Relaxed structures from a DFT study of one Ar atom in organosilicate glass (SiCOH) with one methyl group to each Si (modelled as Si22C22O33H66)

They can include metastable forms, forms that only their symmetry keeps from distorting, and reference structures, such as a clean host or a free molecule. Many lattices were held, and may come from another functional. Learned potentials proposed many of the starting structures, and made any amorphous part.

A cell of the film with one added Ar (1 Ar, 22 C, 66 H, 33 O and 22 Si atoms), relaxed in r2SCAN+rVV10:
144
Lattice="11.9226 0.101 -0.072 0.0994 11.7058 -0.0318 -0.0716 -0.0326 11.9666" pbc="T T T"
O 4.604 4.739 -0.026
O 2.221 3.629 0.119
O 0.771 1.412 0.249
O 6.148 0.185 0.374
Si 4.569 0.583 0.452
O 4.434 2.189 0.469
Si 3.718 3.624 0.76
Si 10.063 10.581 0.807
O 7.014 4.611 1.073
H 3.004 8.756 1.114
O 8.456 10.614 1.099
O 10.555 0.344 1.185
H 4.582 7.954 1.19
H 3.103 7.007 1.375
Si 11.773 1.363 1.51
H 8.374 2.044 1.499
H 8.065 7.479 1.493
H 11.956 9.225 1.54
H 0.245 5.557 1.587
C 3.572 7.966 1.619
Si 7.275 11.607 1.598
H 10.459 8.299 1.677
O 11.124 2.816 1.819
C 10.899 9.289 1.822
O 4.065 11.681 1.799
C 7.827 1.496 2.272
O 9.325 4.648 2.305
Si 7.799 5.191 2.366
C 7.756 7.03 2.44
H 7.007 2.139 2.609
C 3.695 3.975 2.566
C 0.103 5.304 2.644
H 6.741 7.375 2.658
O 6.372 10.853 2.746
Si 10.766 4.079 2.767
H 3.332 4.987 2.775
H 1.362 11.365 2.784
H 10.844 9.525 2.89
C 0.836 0.649 3.01
H 4.715 3.917 2.962
H 1.07 4.989 3.046
H 8.509 1.35 3.117
H 3.068 3.266 3.117
H 11.718 6.314 3.098
H 1.67 1.324 3.226
H 8.409 7.413 3.233
Si 4.816 11.172 3.167
Si 3.634 8.293 3.436
O 7.059 4.528 3.666
O 4.071 9.851 3.699
H 1.21 8.562 3.845
H 0.21 0.591 3.906
O 4.794 7.349 4.106
H 5.105 1.693 4.172
O 10.716 3.537 4.307
C 2.038 8.033 4.332
H 1.784 6.97 4.38
C 4.652 0.755 4.509
H 3.618 0.967 4.802
Ar 9.015 10.647 4.924
H 11.517 7.565 5.161
Si 7.205 4.804 5.265
H 5.191 0.424 5.403
H 9.765 7.36 5.425
H 2.109 8.401 5.363
O 8.776 4.725 5.648
O 6.746 6.331 5.569
Si 5.38 7.204 5.62
H 6.312 9.459 5.625
Si 10.139 3.855 5.795
H 5.169 3.593 5.932
C 10.725 7.561 5.914
H 0.151 11.344 6.046
H 9.177 1.621 6.14
H 6.603 2.558 6.068
C 6.226 3.574 6.219
H 1.909 11.222 6.172
H 10.681 8.557 6.363
C 5.757 8.856 6.352
O 4.256 6.368 6.459
O 11.187 4.804 6.605
H 4.839 9.398 6.607
C 9.813 2.298 6.72
C 1.005 11.548 6.701
H 0.971 0.926 6.878
H 10.728 1.758 6.978
Si 11.012 6.303 7.228
H 6.377 8.755 7.248
H 6.294 3.806 7.287
H 3.751 1.193 7.57
H 9.289 2.531 7.653
H 2.258 4.368 7.836
Si 3.923 6.158 8.037
O 0.984 9.041 7.978
H 3.882 3.692 8.067
H 8.304 11.282 8.117
O 0.44 6.484 8.168
H 4.833 11.562 8.161
O 9.739 6.293 8.252
Si 0.84 10.627 8.287
C 3.208 4.501 8.363
C 4.218 0.782 8.471
O 2.909 7.336 8.503
H 4.978 1.496 8.809
Si 1.351 7.679 8.789
O 5.315 6.361 8.855
O 11.316 11.012 8.909
O 9.934 8.779 9.062
O 7.615 7.562 9.212
C 8.499 11.276 9.195
O 2.024 11.022 9.329
H 3.017 4.391 9.436
Si 9.214 7.345 9.374
H 5.209 9.489 9.396
H 6.037 3.694 9.514
H 8.5 0.611 9.556
Si 10.017 10.316 9.599
H 11.166 2.895 9.735
H 7.625 10.851 9.7
Si 2.971 0.476 9.792
H 0.196 4.286 9.791
Si 6.164 7.283 9.889
H 7.718 3.882 10.042
O 2.154 1.85 10.091
C 5.331 8.868 10.288
C 11.759 3.574 10.359
C 6.7 3.66 10.384
C 1.139 7.888 10.607
H 4.335 8.696 10.706
H 6.689 2.641 10.789
H 0.137 8.222 10.888
H 1.85 8.647 10.952
H 5.909 9.443 11.021
H 11.095 3.999 11.119
C 9.638 6.722 11.056
H 1.361 6.955 11.139
O 3.804 11.66 11.121
Si 1.221 2.563 11.22
O 6.398 6.406 11.243
H 10.714 6.552 11.15
O 10.234 10.233 11.207
H 9.129 5.776 11.269
Si 6.134 4.858 11.666
H 9.336 7.441 11.822

A cell of the film with one added Ar (1 Ar, 22 C, 66 H, 33 O and 22 Si atoms), relaxed in r2SCAN+rVV10:
144
Lattice="11.9226 0.101 -0.072 0.0994 11.7058 -0.0318 -0.0716 -0.0326 11.9666" pbc="T T T"
O 4.674 4.727 -0.033
O 2.287 3.628 0.145
O 0.752 1.465 0.237
O 6.191 0.161 0.29
Si 4.614 0.562 0.369
O 4.497 2.168 0.397
Si 3.801 3.599 0.745
Si 10.13 10.601 0.817
O 7.107 4.622 1.029
O 8.509 10.626 1.019
H 4.283 7.55 1.141
H 2.777 8.483 1.11
O 10.6 0.356 1.256
Si 11.795 1.415 1.526
H 8.391 2.04 1.495
H 2.747 6.765 1.53
H 7.971 7.54 1.51
Si 7.306 11.587 1.526
H 0.357 5.535 1.618
C 3.319 7.693 1.642
H 10.466 8.309 1.689
H 11.973 9.231 1.663
O 4.103 11.643 1.706
O 11.108 2.851 1.838
C 10.898 9.297 1.869
C 7.823 1.474 2.239
O 9.399 4.783 2.296
Si 7.839 5.224 2.344
C 7.679 7.056 2.444
H 6.989 2.106 2.563
C 3.834 3.874 2.56
H 6.64 7.331 2.649
C 0.202 5.291 2.675
O 6.408 10.799 2.651
Si 10.796 4.13 2.782
H 3.436 4.851 2.848
H 1.395 11.442 2.814
H 4.87 3.832 2.914
H 10.767 9.53 2.932
C 0.92 0.753 3.003
H 8.479 1.314 3.103
H 1.791 1.406 3.12
H 3.262 3.102 3.083
H 1.152 4.929 3.078
H 11.86 6.316 3.127
Si 4.838 11.063 3.054
H 8.292 7.468 3.253
Si 3.547 8.171 3.41
O 4.117 9.7 3.493
O 7.128 4.492 3.622
H 0.354 0.777 3.939
H 1.181 8.649 3.976
O 4.676 7.194 4.088
H 5.051 1.539 4.176
O 10.686 3.594 4.32
C 2.009 8.099 4.436
C 4.62 0.574 4.46
H 1.694 7.059 4.577
H 3.575 0.744 4.744
Si 7.172 4.743 5.231
H 11.416 7.582 5.153
H 5.153 0.215 5.347
H 9.678 7.322 5.448
H 2.177 8.524 5.433
O 6.681 6.259 5.532
H 6.249 9.35 5.549
Ar 2.005 3.369 5.565
Si 5.298 7.103 5.592
O 8.714 4.672 5.716
H 5.098 3.54 5.805
Si 10.112 3.857 5.819
H 6.514 2.476 5.935
C 10.638 7.563 5.92
H 0.131 11.332 5.987
H 9.297 1.552 6.096
C 6.148 3.493 6.11
H 1.891 11.228 6.108
C 5.66 8.778 6.275
H 10.565 8.566 6.352
O 4.213 6.265 6.48
H 4.742 9.339 6.485
O 11.134 4.823 6.64
C 0.986 11.556 6.633
C 9.858 2.266 6.709
H 0.945 0.935 6.788
H 10.797 1.79 7.003
H 6.195 3.684 7.188
Si 10.983 6.33 7.245
H 6.247 8.703 7.196
H 3.723 1.298 7.515
H 9.281 2.449 7.622
O 0.975 9.076 7.943
Si 3.923 6.177 8.079
O 0.449 6.519 8.121
H 4.802 11.645 8.06
H 3.835 3.716 8.207
H 2.212 4.424 8.203
Si 0.838 10.664 8.237
H 8.291 11.352 8.247
O 9.753 6.337 8.319
C 4.2 0.863 8.399
O 2.913 7.386 8.473
C 3.233 4.553 8.572
H 4.972 1.561 8.742
O 5.338 6.444 8.835
Si 1.351 7.717 8.753
O 11.325 11.065 8.87
O 9.955 8.833 9.097
O 7.628 7.641 9.232
O 2.032 11.073 9.258
C 8.532 11.333 9.315
H 6.122 3.78 9.45
Si 9.223 7.409 9.417
H 5.193 9.543 9.459
Si 10.067 10.369 9.633
Si 2.976 0.523 9.734
H 8.549 0.664 9.684
H 11.202 3.047 9.75
H 3.21 4.493 9.666
H 0.267 4.413 9.862
Si 6.178 7.338 9.9
H 7.679 10.905 9.853
H 7.795 3.933 10.013
O 2.155 1.881 10.086
C 6.769 3.71 10.329
C 5.327 8.902 10.336
C 11.814 3.684 10.398
C 1.142 7.92 10.57
H 6.74 2.68 10.701
H 4.334 8.708 10.752
H 0.142 8.248 10.862
H 1.851 8.684 10.91
O 3.839 11.671 11.03
C 9.621 6.802 11.111
H 1.377 6.989 11.1
H 5.9 9.469 11.079
Si 1.251 2.609 11.228
H 11.162 4.095 11.176
O 6.417 6.434 11.234
H 10.7 6.674 11.241
O 10.385 10.284 11.225
H 9.145 5.837 11.309
Si 6.198 4.875 11.639
H 9.266 7.506 11.867

A cell of the film with one added Ar (1 Ar, 22 C, 66 H, 33 O and 22 Si atoms), relaxed in r2SCAN+rVV10:
144
Lattice="11.9226 0.101 -0.072 0.0994 11.7058 -0.0318 -0.0716 -0.0326 11.9666" pbc="T T T"
H 9.318 7.167 -0.073
O 4.52 4.783 0.108
O 0.679 1.393 0.158
O 2.18 3.575 0.309
Si 4.64 0.634 0.55
O 6.233 0.299 0.552
O 4.444 2.231 0.643
Si 3.686 3.645 0.921
Si 10.053 10.555 0.878
O 7.021 4.536 0.972
H 2.878 8.822 1.141
H 4.478 8.063 1.161
H 3.03 7.067 1.339
O 8.469 10.614 1.26
O 10.641 0.247 1.354
H 0.202 5.57 1.45
H 7.948 7.478 1.394
Si 11.797 1.37 1.5
H 10.4 8.195 1.547
H 11.924 9.09 1.484
C 3.476 8.03 1.607
O 11.086 2.807 1.754
C 10.866 9.16 1.764
O 4.074 11.647 1.827
Si 7.302 11.604 1.791
H 8.504 1.987 1.933
O 9.317 4.667 2.221
Si 7.775 5.164 2.266
C 7.66 7.001 2.332
C 0.098 5.314 2.51
C 7.898 1.399 2.626
H 6.63 7.299 2.552
C 3.681 4.045 2.717
Si 10.759 4.097 2.676
H 10.81 9.319 2.848
H 1.468 11.512 2.849
H 1.078 4.992 2.872
H 3.337 5.069 2.895
O 6.336 10.805 2.855
C 0.984 0.827 2.973
H 1.849 1.497 3.015
H 7.103 2.052 3.001
H 11.736 6.323 2.979
H 4.708 3.989 3.095
H 8.292 7.404 3.132
Si 4.773 11.15 3.225
H 3.056 3.367 3.306
Si 3.562 8.297 3.432
H 8.539 1.123 3.472
O 7.058 4.51 3.585
O 3.983 9.851 3.747
H 0.441 0.914 3.92
H 1.144 8.509 3.864
O 4.752 7.353 4.047
H 5.02 1.694 4.19
O 10.729 3.586 4.227
C 1.983 7.994 4.345
H 1.746 6.926 4.396
C 4.585 0.755 4.545
H 3.546 0.954 4.831
H 11.333 7.677 5.117
Si 7.212 4.812 5.18
H 5.129 0.452 5.446
H 2.059 8.366 5.374
O 6.735 6.336 5.467
Si 5.375 7.213 5.545
O 8.784 4.769 5.563
H 9.617 7.524 5.567
H 6.367 9.445 5.562
Si 10.164 3.928 5.712
H 5.196 3.592 5.879
H 6.638 2.57 6.021
C 10.63 7.682 5.955
H 9.244 1.682 6.143
C 6.254 3.586 6.16
H 0.229 11.501 6.198
C 5.779 8.857 6.277
H 1.983 11.355 6.342
O 4.263 6.388 6.408
H 10.672 8.67 6.424
O 11.21 4.911 6.481
H 4.872 9.423 6.516
C 9.881 2.39 6.684
H 10.812 1.878 6.936
C 1.075 11.664 6.873
H 1.051 1.033 7.106
H 6.325 3.833 7.225
Si 11.021 6.369 7.188
H 6.375 8.737 7.187
H 3.693 1.175 7.583
H 9.377 2.646 7.623
H 2.272 4.428 7.793
H 3.884 3.704 7.924
Si 3.965 6.173 7.991
O 1.086 9.105 8.041
H 8.264 10.612 7.975
O 0.484 6.549 8.069
H 4.762 11.509 8.111
C 3.245 4.511 8.291
O 9.8 6.254 8.27
Si 0.892 10.671 8.415
C 4.207 0.751 8.451
O 2.956 7.337 8.496
H 5.018 1.434 8.726
O 5.373 6.388 8.778
Si 1.399 7.689 8.776
H 8.484 0.402 8.903
C 8.488 11.023 8.967
O 11.337 10.97 8.994
O 10.061 8.665 9.243
O 7.683 7.523 9.262
H 3.088 4.347 9.362
Si 9.273 7.248 9.442
H 5.32 9.516 9.351
H 11.417 3.086 9.537
H 5.581 3.757 9.522
O 2.038 11.072 9.502
Si 10.023 10.251 9.632
H 7.633 10.814 9.619
H 7.327 3.884 9.781
H 0.493 4.425 9.838
Si 3.049 0.506 9.863
Si 6.193 7.277 9.866
O 2.295 1.91 10.187
C 5.384 8.881 10.24
C 6.371 3.673 10.272
C 0.019 3.586 10.359
H 6.393 2.643 10.64
C 1.169 7.79 10.601
H 4.366 8.732 10.611
H 0.157 8.082 10.891
H 11.195 4.09 10.977
H 1.86 8.542 10.997
H 5.943 9.432 11.005
Ar 9.106 2 11.123
C 9.632 6.505 11.088
H 1.412 6.834 11.082
O 3.875 0.025 11.184
H 9.166 5.519 11.191
O 6.321 6.389 11.226
H 10.709 6.385 11.233
O 10.116 10.346 11.245
Si 1.263 2.579 11.256
Si 6.023 4.846 11.65

A cell of the film with one added Ar (1 Ar, 22 C, 66 H, 33 O and 22 Si atoms), relaxed in r2SCAN+rVV10:
144
Lattice="11.9226 0.101 -0.072 0.0994 11.7058 -0.0318 -0.0716 -0.0326 11.9666" pbc="T T T"
O 2.117 3.738 -0.023
O 0.758 1.478 0.222
O 6.186 0.486 0.548
Si 4.581 0.738 0.521
Ar 1.612 10.18 0.524
O 4.287 2.316 0.553
Si 3.584 3.774 0.687
H 4.081 8.679 0.989
Si 10.014 10.611 0.994
O 6.869 4.567 1.053
O 10.566 0.381 1.184
H 2.752 7.54 1.224
O 8.397 10.751 1.155
H 11.886 5.859 1.263
H 8.089 7.461 1.346
H 4.419 6.991 1.389
Si 11.727 1.478 1.465
O 11.013 2.928 1.634
C 3.743 7.827 1.589
O 3.938 0.046 1.839
Si 7.264 11.74 1.755
H 8.453 2.114 1.866
H 10.169 8.46 2.158
H 11.723 9.302 2.194
O 9.193 4.692 2.255
Si 7.668 5.232 2.297
C 11.872 5.564 2.318
C 7.644 7.072 2.265
H 6.623 7.453 2.333
C 10.642 9.44 2.269
C 3.502 4.254 2.462
C 7.905 1.509 2.594
Si 10.686 4.188 2.602
H 3.118 5.269 2.592
H 0.963 5.171 2.67
O 6.313 10.923 2.817
H 4.512 4.23 2.889
H 11.594 6.441 2.912
H 7.133 2.147 3.038
H 2.869 3.573 3.041
H 1.299 11.642 2.952
C 0.76 0.936 3.051
H 8.195 7.477 3.122
H 1.579 1.644 3.213
Si 4.736 11.203 3.184
H 10.412 9.802 3.278
H 8.61 1.223 3.384
Si 3.712 8.252 3.394
O 6.938 4.645 3.636
O 3.99 9.851 3.632
H 1.276 8.36 3.77
H 0.109 0.976 3.931
O 10.776 3.648 4.141
O 4.936 7.433 4.105
H 4.869 1.727 4.218
H 1.929 6.801 4.313
C 2.125 7.878 4.268
C 4.485 0.756 4.55
H 3.436 0.893 4.837
H 11.524 7.577 5.085
Si 7.213 4.867 5.226
H 2.162 8.248 5.3
H 5.043 0.461 5.444
H 9.775 7.386 5.371
O 8.798 4.728 5.503
Si 10.166 3.872 5.631
O 6.845 6.403 5.605
Si 5.473 7.269 5.629
H 6.345 9.543 5.673
H 9.224 1.61 5.857
C 10.743 7.569 5.85
H 6.628 2.612 5.991
H 5.197 3.658 5.951
C 6.263 3.625 6.193
H 10.713 8.56 6.315
H 1.823 11.155 6.339
H 0.06 11.262 6.301
O 4.338 6.391 6.408
C 5.798 8.918 6.388
C 9.858 2.262 6.468
O 11.181 4.791 6.508
H 4.861 9.429 6.638
H 10.786 1.727 6.68
C 0.944 11.472 6.912
H 0.913 0.849 7.093
Si 11.046 6.289 7.14
H 6.38 3.817 7.265
H 6.409 8.83 7.291
H 9.346 2.434 7.421
H 3.752 1.165 7.536
H 2.373 4.346 7.729
H 3.99 3.671 8
Si 4.01 6.145 7.981
O 0.521 6.414 8.013
H 4.898 11.584 8.127
O 9.812 6.307 8.21
O 0.997 8.974 8.202
C 3.309 4.476 8.284
C 4.267 0.797 8.429
H 8.507 11.338 8.384
O 2.971 7.296 8.453
Si 0.903 10.556 8.513
H 5.018 1.541 8.716
O 5.4 6.372 8.795
Si 1.405 7.524 8.801
O 7.703 7.553 9.226
O 10.043 8.73 9.209
O 11.46 10.948 9.28
H 3.086 4.36 9.351
Si 9.296 7.29 9.397
H 5.387 9.537 9.402
O 2.188 10.962 9.419
H 11.213 2.677 9.539
H 6.003 3.664 9.46
H 0.147 4.124 9.524
C 8.644 11.243 9.467
Si 3.082 0.488 9.804
H 8.649 0.547 9.915
Si 6.234 7.275 9.858
Si 10.123 10.221 9.864
H 7.735 10.805 9.892
O 2.203 1.827 10.078
C 11.728 3.44 10.135
H 7.668 3.794 10.05
C 5.407 8.864 10.264
C 6.63 3.61 10.353
C 1.222 7.37 10.625
H 4.371 8.706 10.575
H 6.572 2.596 10.764
H 10.999 3.873 10.828
H 1.279 6.313 10.919
H 10.74 6.189 11.028
C 9.705 6.542 11.032
H 0.297 7.798 11.02
Si 1.196 2.568 11.122
H 2.062 7.882 11.101
H 5.932 9.379 11.078
O 3.887 0.062 11.152
O 6.427 6.371 11.199
H 9.061 5.689 11.266
O 10.262 10.011 11.475
Si 6.067 4.839 11.605
O 4.448 4.774 11.814
H 9.605 7.274 11.838

A cell of the film with one added Ar (1 Ar, 22 C, 66 H, 33 O and 22 Si atoms), relaxed in r2SCAN+rVV10:
144
Lattice="11.9226 0.101 -0.072 0.0994 11.7058 -0.0318 -0.0716 -0.0326 11.9666" pbc="T T T"
H 9.085 6.988 -0.029
O 4.47 4.935 0.172
O 0.785 1.376 0.349
O 2.156 3.665 0.346
O 4.474 2.395 0.678
H 5 7.674 0.714
H 4.351 9.314 0.653
Si 4.673 0.804 0.788
O 6.255 0.457 0.89
Si 9.779 10.601 0.878
O 10.431 0.331 1.013
Si 3.656 3.773 0.977
O 6.968 4.815 1.025
H 11.808 9.266 0.973
C 4.923 8.61 1.272
H 5.933 9.013 1.391
Si 11.657 1.276 1.503
H 10.425 8.279 1.461
C 10.87 9.274 1.541
H 8.141 7.622 1.595
H 0.229 5.496 1.657
O 8.378 10.663 1.708
O 11.045 2.741 1.83
H 2.392 6.898 1.789
O 3.943 0.269 2.134
H 8.505 2.081 2.162
O 9.266 4.59 2.226
H 1.671 8.461 2.17
Si 7.264 11.751 2.164
Si 7.8 5.27 2.332
C 7.937 7.098 2.531
C 2.344 7.686 2.548
H 11.118 9.448 2.594
C 0.028 5.229 2.7
Si 10.681 4.013 2.756
C 3.627 4.08 2.789
H 1.17 11.21 2.769
C 7.949 1.531 2.926
H 7.003 7.499 2.929
Si 4.027 8.373 2.864
C 0.593 0.46 3.039
H 3.238 5.065 3.056
H 11.615 6.235 3.146
H 4.655 4.024 3.167
H 0.972 4.916 3.152
H 8.733 7.348 3.241
O 6.237 11.062 3.241
H 7.196 2.212 3.335
H 3.027 3.32 3.302
H 1.381 1.14 3.378
H 1.895 7.261 3.449
Si 4.621 11.264 3.461
O 7.023 4.628 3.62
O 3.908 9.825 3.634
H 8.65 1.271 3.727
H 11.821 0.406 3.8
O 4.839 7.381 3.884
O 10.565 3.478 4.297
H 4.49 1.65 4.758
C 4.176 0.62 4.949
H 11.008 7.697 5.106
H 3.104 0.63 5.177
Si 7.169 4.912 5.218
Ar 1.359 9.361 5.296
Si 5.32 7.31 5.435
H 6.268 9.571 5.422
O 6.68 6.426 5.517
O 8.741 4.874 5.608
H 4.71 0.264 5.834
Si 10.078 3.963 5.768
H 9.398 7.566 5.846
H 5.147 3.703 5.885
H 6.565 2.641 5.959
C 10.464 7.704 6.056
C 5.706 8.967 6.143
C 6.207 3.656 6.157
O 4.155 6.52 6.265
H 9.011 1.836 6.393
O 11.207 4.942 6.422
H 4.798 9.513 6.419
H 10.605 8.687 6.517
H 11.893 11.763 6.796
C 9.732 2.52 6.853
H 1.632 0.037 6.978
H 6.335 8.843 7.03
H 10.637 1.953 7.078
H 6.289 3.843 7.234
Si 11.036 6.369 7.195
C 0.718 0.135 7.57
H 2.257 4.464 7.6
H 9.091 10.79 7.553
H 9.309 2.872 7.8
H 3.87 3.763 7.838
H 0.664 1.167 7.934
H 3.674 1.162 7.859
Si 3.933 6.234 7.853
O 0.548 6.593 7.953
C 3.201 4.571 8.145
H 4.613 11.364 8.243
O 9.938 6.154 8.384
O 1.02 9.143 8.387
O 2.979 7.405 8.453
O 5.378 6.38 8.591
C 8.746 10.928 8.584
C 4.194 0.63 8.661
H 7.751 10.479 8.665
H 8.551 0.297 8.8
Si 1.421 7.637 8.841
H 5.093 1.204 8.913
Si 0.84 10.651 8.946
H 5.503 9.5 8.978
O 7.73 7.389 9.141
H 2.99 4.433 9.212
O 10.074 8.551 9.447
Si 9.286 7.12 9.513
H 5.586 3.572 9.695
Si 6.201 7.269 9.679
O 11.377 10.822 9.726
H 11.296 2.769 9.787
H 0.295 4.179 9.796
Si 9.899 10.138 9.783
H 7.311 3.914 9.902
C 5.498 8.948 9.921
O 2.094 10.982 9.927
Si 3.101 0.456 10.133
O 2.338 1.88 10.347
H 4.462 8.903 10.267
C 11.846 3.497 10.394
C 6.386 3.664 10.437
C 1.231 7.397 10.66
H 6.079 9.518 10.654
H 6.523 2.694 10.924
H 1.451 6.365 10.959
H 0.226 7.655 11.004
H 11.134 3.949 11.091
O 6.224 6.452 11.085
H 9.045 5.348 11.214
C 9.49 6.346 11.168
H 1.942 8.049 11.182
O 9.321 10.285 11.292
Si 1.275 2.556 11.382
H 10.551 6.248 11.419
O 3.971 0.065 11.452
Si 5.969 4.963 11.68

A cell of the film with one added Ar (1 Ar, 22 C, 66 H, 33 O and 22 Si atoms), relaxed in r2SCAN+rVV10:
144
Lattice="11.9226 0.101 -0.072 0.0994 11.7058 -0.0318 -0.0716 -0.0326 11.9666" pbc="T T T"
O 4.447 4.847 -0.022
O 2.144 3.568 0.193
O 0.767 1.297 0.312
O 4.476 2.327 0.59
Si 4.659 0.728 0.664
O 6.237 0.35 0.776
Si 3.641 3.709 0.819
H 3.581 9.037 0.825
O 6.914 4.652 0.934
H 4.228 7.385 0.899
H 11.841 5.663 0.997
O 10.481 0.21 1.098
H 5.293 8.771 1.165
Si 9.883 10.454 1.224
H 8.235 7.51 1.345
C 4.286 8.381 1.351
Si 11.65 1.269 1.486
O 10.955 2.726 1.668
O 8.364 10.648 1.772
H 8.456 2.103 1.896
O 3.909 0.179 1.994
H 11.873 9.248 1.952
Si 7.141 0.062 2.12
C 11.904 5.401 2.057
O 9.216 4.609 2.154
Si 7.728 5.24 2.202
C 7.796 7.077 2.247
H 1.007 4.992 2.341
C 10.855 9.364 2.34
H 6.791 7.488 2.365
H 10.406 8.368 2.396
Si 10.703 4.091 2.505
C 3.582 4.138 2.607
H 11.691 6.301 2.643
C 7.901 1.621 2.705
H 1.753 7.212 2.656
H 3.201 5.152 2.767
H 1.241 11.41 2.922
H 7.135 2.325 3.043
H 4.597 4.107 3.02
C 0.613 0.654 3.09
H 8.38 7.412 3.113
H 2.95 3.446 3.173
Si 3.876 8.376 3.152
O 6.216 11.162 3.21
H 1.359 1.41 3.358
H 10.922 9.76 3.358
Si 4.598 11.343 3.392
H 8.6 1.448 3.532
O 6.954 4.672 3.524
C 2.184 7.719 3.522
O 3.92 9.92 3.71
H 1.512 8.539 3.794
H 11.844 0.655 3.862
O 5.005 7.524 3.977
O 10.841 3.729 4.089
H 4.421 1.851 4.443
H 2.208 7.01 4.357
C 4.136 0.843 4.761
H 3.071 0.854 5.017
Si 7.222 4.826 5.123
H 10.171 7.573 5.224
H 11.943 7.681 5.251
O 8.824 4.851 5.366
H 7.097 9.217 5.41
Si 5.517 7.391 5.517
Si 10.186 3.991 5.553
O 6.668 6.259 5.606
H 4.702 0.607 5.667
H 6.799 2.466 5.703
H 9.135 1.784 5.831
H 5.336 3.445 5.827
C 11.044 7.701 5.874
C 6.413 3.44 6.021
C 6.292 8.956 6.108
H 5.604 9.803 6.143
H 10.802 1.805 6.411
C 9.875 2.38 6.375
O 11.193 4.902 6.45
O 4.227 6.876 6.378
H 10.979 8.684 6.35
Ar 2.958 9.79 6.517
H 1.095 11.649 6.837
H 6.564 3.534 7.101
Si 11.057 6.37 7.146
H 6.745 8.816 7.095
H 11.31 11.486 7.141
H 2.33 4.517 7.182
H 9.519 2.513 7.402
H 3.959 3.844 7.394
C 0.36 11.644 7.644
H 3.606 1.003 7.675
C 3.238 4.56 7.794
Si 3.905 6.275 7.856
O 9.678 6.422 8.013
H 0.187 0.956 8.073
H 4.876 11.51 8.226
O 0.385 6.389 8.257
C 4.198 0.688 8.54
O 0.849 8.958 8.502
H 8.897 11.548 8.491
O 2.842 7.259 8.581
O 5.282 6.331 8.717
H 4.903 1.495 8.769
H 2.969 4.228 8.804
Si 1.304 7.49 9.025
H 5.196 9.439 9.043
Si 0.758 10.489 9.02
O 7.579 7.519 9.14
Si 9.164 7.247 9.315
O 9.908 8.7 9.322
H 5.671 3.716 9.46
C 8.732 11.309 9.548
H 11.211 2.619 9.736
H 0.187 4.043 9.713
O 2.174 10.858 9.726
H 7.714 10.919 9.65
H 7.391 3.947 9.805
Si 6.096 7.291 9.751
Si 3.099 0.391 9.983
C 5.285 8.917 10.002
O 11.481 10.688 10.044
H 8.692 0.536 10.152
O 2.243 1.755 10.219
Si 9.97 10.091 10.165
C 11.762 3.361 10.324
C 6.421 3.709 10.257
H 4.278 8.814 10.412
H 6.479 2.701 10.679
H 5.863 9.551 10.682
H 10.631 6.026 10.814
C 9.577 6.316 10.85
C 1.184 7.349 10.859
H 11.058 3.804 11.035
H 8.986 5.403 10.964
O 6.244 6.464 11.145
H 1.421 6.332 11.197
H 0.195 7.624 11.237
O 3.968 0.023 11.309
Si 1.224 2.445 11.285
H 1.915 8.025 11.318
Si 5.965 4.92 11.573
H 9.428 6.934 11.739
O 9.701 9.726 11.727
